Relaxed structures: P63mc CdSe(11-20) on Pnnm FeSe2(010)

2 cells of CdSe(11-20) on 6 of FeSe2(010), with [0001] along [001]; the film is strained by +1.3% and −4.6% in the plane and +2.1% along its normal. The learned potential PET-MAD placed the film on the substrate, for up to three pairs of terminations. DFT then relaxed up to 6 Å on each side of the interface, with the rest of the substrate held and the rest of the film rigid, and the same atoms of each slab alone.

The interface (44 Cd, 48 Fe and 140 Se atoms), relaxed in r2SCAN+rVV10:
232
Lattice="7.1433 0 0 0 14.3111 0 0 0 60.48" pbc="T T F"
Se 3.571 3.744 7.063
Se 7.142 3.744 7.063
Se 3.571 8.515 7.063
Se 7.142 8.515 7.063
Se 3.571 13.285 7.063
Se 7.142 13.285 7.063
Fe 1.784 2.478 7.964
Fe 5.355 2.478 7.964
Fe 1.784 7.248 7.964
Fe 5.355 7.248 7.964
Fe 1.784 12.019 7.964
Fe 5.355 12.019 7.964
Se 3.57 1.02 8.54
Se 7.142 1.02 8.54
Se 3.57 5.791 8.54
Se 7.142 5.791 8.54
Se 3.57 10.561 8.54
Se 7.142 10.561 8.54
Se 1.784 3.416 9.972
Se 5.355 3.416 9.972
Se 1.784 8.186 9.972
Se 5.355 8.186 9.972
Se 1.784 12.956 9.972
Se 5.355 12.956 9.972
Fe 3.57 4.764 10.726
Fe 7.142 4.764 10.726
Fe 3.57 9.534 10.726
Fe 7.142 9.534 10.726
Fe 3.57 14.305 10.726
Fe 7.142 14.305 10.726
Se 1.784 1.367 11.473
Se 5.355 1.367 11.473
Se 1.784 6.138 11.473
Se 5.355 6.138 11.473
Se 1.784 10.908 11.473
Se 5.355 10.908 11.473
Se 0 3.752 12.842
Se 3.572 3.752 12.842
Se 0 8.523 12.842
Se 3.572 8.523 12.842
Se 0 13.293 12.842
Se 3.572 13.293 12.842
Fe 1.786 2.385 13.592
Fe 5.357 2.385 13.592
Fe 1.786 7.156 13.592
Fe 5.357 7.156 13.592
Fe 1.786 11.926 13.592
Fe 5.357 11.926 13.592
Se 0 1.018 14.342
Se 3.572 1.018 14.342
Se 0 5.788 14.342
Se 3.572 5.788 14.342
Se 0 10.559 14.342
Se 3.572 10.559 14.342
Se 1.786 3.403 15.714
Se 5.357 3.403 15.714
Se 1.786 8.174 15.714
Se 5.357 8.174 15.714
Se 1.786 12.944 15.714
Se 5.357 12.944 15.714
Fe 0 0 16.465
Fe 3.572 0 16.465
Fe 0 4.77 16.465
Fe 3.572 4.77 16.465
Fe 0 9.541 16.465
Fe 3.572 9.541 16.465
Se 1.786 1.367 17.215
Se 5.357 1.367 17.215
Se 1.786 6.137 17.215
Se 5.357 6.137 17.215
Se 1.786 10.908 17.215
Se 5.357 10.908 17.215
Se 0 3.752 18.587
Se 3.572 3.752 18.587
Se 0 8.523 18.587
Se 3.572 8.523 18.587
Se 0 13.293 18.587
Se 3.572 13.293 18.587
Fe 1.786 2.385 19.337
Fe 5.357 2.385 19.337
Fe 1.786 7.156 19.337
Fe 5.357 7.156 19.337
Fe 1.786 11.926 19.337
Fe 5.357 11.926 19.337
Se 0 1.018 20.087
Se 3.572 1.018 20.087
Se 0 5.788 20.087
Se 3.572 5.788 20.087
Se 0 10.559 20.087
Se 3.572 10.559 20.087
Se 1.786 3.403 21.459
Se 5.357 3.403 21.459
Se 1.786 8.174 21.459
Se 5.357 8.174 21.459
Se 1.786 12.944 21.459
Se 5.357 12.944 21.459
Fe 0 0 22.21
Fe 3.572 0 22.21
Fe 0 4.77 22.21
Fe 3.572 4.77 22.21
Fe 0 9.541 22.21
Fe 3.572 9.541 22.21
Se 1.786 1.367 22.96
Se 5.357 1.367 22.96
Se 1.786 6.137 22.96
Se 5.357 6.137 22.96
Se 1.786 10.908 22.96
Se 5.357 10.908 22.96
Se 0 3.745 24.312
Se 3.572 3.745 24.315
Se 3.571 8.529 24.339
Se 3.57 13.279 24.33
Se 7.142 13.275 24.326
Se 0 8.535 24.35
Fe 1.792 2.373 25.064
Fe 5.351 2.372 25.063
Fe 1.786 7.16 25.091
Fe 5.356 7.161 25.101
Fe 1.778 11.913 25.098
Fe 5.362 11.913 25.096
Se 3.572 1.002 25.819
Se 7.14 1.023 25.795
Se 0.004 5.807 25.803
Se 3.569 5.803 25.819
Se 3.567 10.573 25.837
Se 7.141 10.56 25.882
Se 1.789 3.408 27.175
Se 5.361 3.397 27.181
Se 1.786 12.949 27.249
Se 5.347 12.948 27.246
Se 1.773 8.193 27.29
Se 5.358 8.216 27.286
Fe 7.134 0.068 27.833
Fe 0.013 4.808 27.796
Fe 3.565 4.803 27.836
Fe 3.566 0.046 27.893
Fe 3.566 9.628 27.881
Fe 7.127 9.617 28.01
Se 1.814 1.388 28.645
Se 5.331 1.365 28.654
Se 5.41 6.02 28.651
Se 1.749 6.052 28.676
Se 1.801 10.947 28.775
Se 5.334 10.964 28.772
Se 7.132 8.942 30.559
Se 3.586 13.737 30.693
Se 7.134 2.54 31.323
Cd 6.064 6.667 31.309
Se 3.518 6.246 31.389
Cd 2.423 8.537 31.371
Cd 5.934 0.273 31.463
Cd 2.426 1.684 31.457
Cd 6.218 10.28 32.721
Cd 2.629 12.598 32.923
Se 7.107 12.763 33.011
Se 3.572 10.146 33.091
Se 3.622 2.944 33.446
Se 0.033 5.715 33.492
Cd 6.255 3.267 33.639
Cd 2.645 5.378 33.649
Se 7.082 9.418 35.232
Se 3.532 13.55 35.298
Cd 2.568 9.201 35.401
Cd 6.188 13.64 35.372
Cd 2.667 1.716 35.553
Se 0.019 1.79 35.589
Se 3.602 6.784 35.626
Cd 6.246 6.95 35.606
Se 3.555 3.032 37.658
Cd 6.205 3.066 37.659
Cd 2.635 5.491 37.659
Se 7.127 5.526 37.659
Se 3.555 10.187 37.658
Cd 6.205 10.221 37.659
Cd 2.635 12.647 37.659
Se 7.127 12.681 37.659
Cd 2.635 1.913 39.868
Se 7.127 1.948 39.868
Se 3.555 6.609 39.867
Cd 6.205 6.643 39.868
Cd 2.635 9.069 39.868
Se 7.127 9.104 39.868
Se 3.555 13.765 39.867
Cd 6.205 13.799 39.868
Se 3.555 3.032 42.077
Cd 6.205 3.066 42.078
Cd 2.635 5.491 42.077
Se 7.127 5.526 42.078
Se 3.555 10.187 42.077
Cd 6.205 10.221 42.078
Cd 2.635 12.647 42.077
Se 7.127 12.681 42.078
Cd 2.635 1.913 44.286
Se 7.127 1.948 44.287
Se 3.555 6.609 44.286
Cd 6.205 6.643 44.287
Cd 2.635 9.069 44.286
Se 7.127 9.104 44.287
Se 3.555 13.765 44.286
Cd 6.205 13.799 44.287
Se 3.555 3.032 46.495
Cd 6.205 3.066 46.496
Cd 2.635 5.491 46.495
Se 7.127 5.526 46.496
Se 3.555 10.187 46.495
Cd 6.205 10.221 46.496
Cd 2.635 12.647 46.495
Se 7.127 12.681 46.496
Cd 2.608 1.887 48.66
Se 7.103 1.98 48.729
Se 3.53 6.577 48.73
Cd 6.178 6.669 48.66
Cd 2.608 9.043 48.66
Se 7.103 9.136 48.729
Se 3.53 13.733 48.73
Cd 6.178 13.825 48.66
Se 3.529 2.975 50.881
Se 7.101 5.584 50.881
Se 3.529 10.131 50.881
Se 7.101 12.739 50.881
Cd 6.212 3.1 50.982
Cd 2.641 5.457 50.983
Cd 6.212 10.255 50.982
Cd 2.641 12.613 50.983
Cd 2.228 1.466 52.592
Cd 5.798 7.089 52.592
Cd 2.228 8.622 52.592
Cd 5.798 14.245 52.592
Se 6.988 2.108 53.282
Se 3.416 6.447 53.283
Se 6.988 9.264 53.282
Se 3.416 13.603 53.283

The strained slab of P63mc CdSe(11-20) alone (44 Cd and 44 Se atoms), relaxed in r2SCAN+rVV10:
88
Lattice="7.1433 0 0 0 14.3111 0 0 0 35.84" pbc="T T F"
Se 6.999 2.062 6.717
Se 3.428 6.406 6.715
Se 6.999 9.218 6.718
Se 3.427 13.56 6.716
Cd 2.237 1.422 7.404
Cd 5.809 7.045 7.405
Cd 2.237 8.579 7.403
Cd 5.808 14.199 7.405
Cd 6.223 3.054 9.014
Cd 2.654 5.415 9.014
Cd 6.222 10.209 9.015
Cd 2.652 12.57 9.014
Se 3.54 2.932 9.115
Se 7.113 5.537 9.115
Se 3.539 10.087 9.115
Se 7.112 12.692 9.116
Cd 2.617 1.842 11.336
Se 7.112 1.936 11.269
Se 3.541 6.534 11.269
Cd 6.189 6.625 11.336
Cd 2.617 8.998 11.336
Se 7.112 9.092 11.269
Se 3.54 13.688 11.268
Cd 6.189 13.78 11.336
Se 3.565 2.988 13.5
Cd 6.215 3.022 13.501
Cd 2.645 5.447 13.501
Se 7.137 5.482 13.501
Se 3.565 10.143 13.5
Cd 6.215 10.177 13.501
Cd 2.645 12.603 13.501
Se 7.137 12.637 13.501
Cd 2.645 1.87 15.71
Se 7.137 1.904 15.711
Se 3.565 6.566 15.71
Cd 6.215 6.6 15.71
Cd 2.645 9.025 15.71
Se 7.137 9.06 15.711
Se 3.565 13.721 15.71
Cd 6.215 13.755 15.71
Se 3.565 2.988 17.919
Cd 6.215 3.022 17.92
Cd 2.645 5.447 17.919
Se 7.137 5.482 17.92
Se 3.565 10.143 17.919
Cd 6.215 10.177 17.92
Cd 2.645 12.603 17.919
Se 7.137 12.637 17.92
Cd 2.645 1.87 20.128
Se 7.137 1.904 20.129
Se 3.565 6.566 20.128
Cd 6.215 6.6 20.129
Cd 2.645 9.025 20.128
Se 7.137 9.06 20.129
Se 3.565 13.721 20.128
Cd 6.215 13.755 20.129
Se 3.565 2.988 22.337
Cd 6.215 3.022 22.338
Cd 2.645 5.447 22.338
Se 7.137 5.482 22.338
Se 3.565 10.143 22.337
Cd 6.215 10.177 22.338
Cd 2.645 12.603 22.338
Se 7.137 12.637 22.338
Cd 2.618 1.843 24.502
Cd 6.189 6.626 24.502
Cd 2.618 8.999 24.502
Cd 6.189 13.781 24.502
Se 7.113 1.936 24.571
Se 3.54 6.533 24.572
Se 7.113 9.092 24.571
Se 3.54 13.689 24.572
Se 3.54 2.931 26.724
Se 7.111 5.54 26.724
Se 3.54 10.087 26.724
Se 7.111 12.696 26.724
Cd 6.222 3.056 26.824
Cd 2.652 5.413 26.825
Cd 6.222 10.211 26.824
Cd 2.652 12.569 26.825
Cd 2.238 1.423 28.434
Cd 5.809 7.045 28.434
Cd 2.238 8.578 28.434
Cd 5.809 14.201 28.434
Se 6.998 2.064 29.124
Se 3.426 6.403 29.125
Se 6.998 9.22 29.124
Se 3.426 13.559 29.125
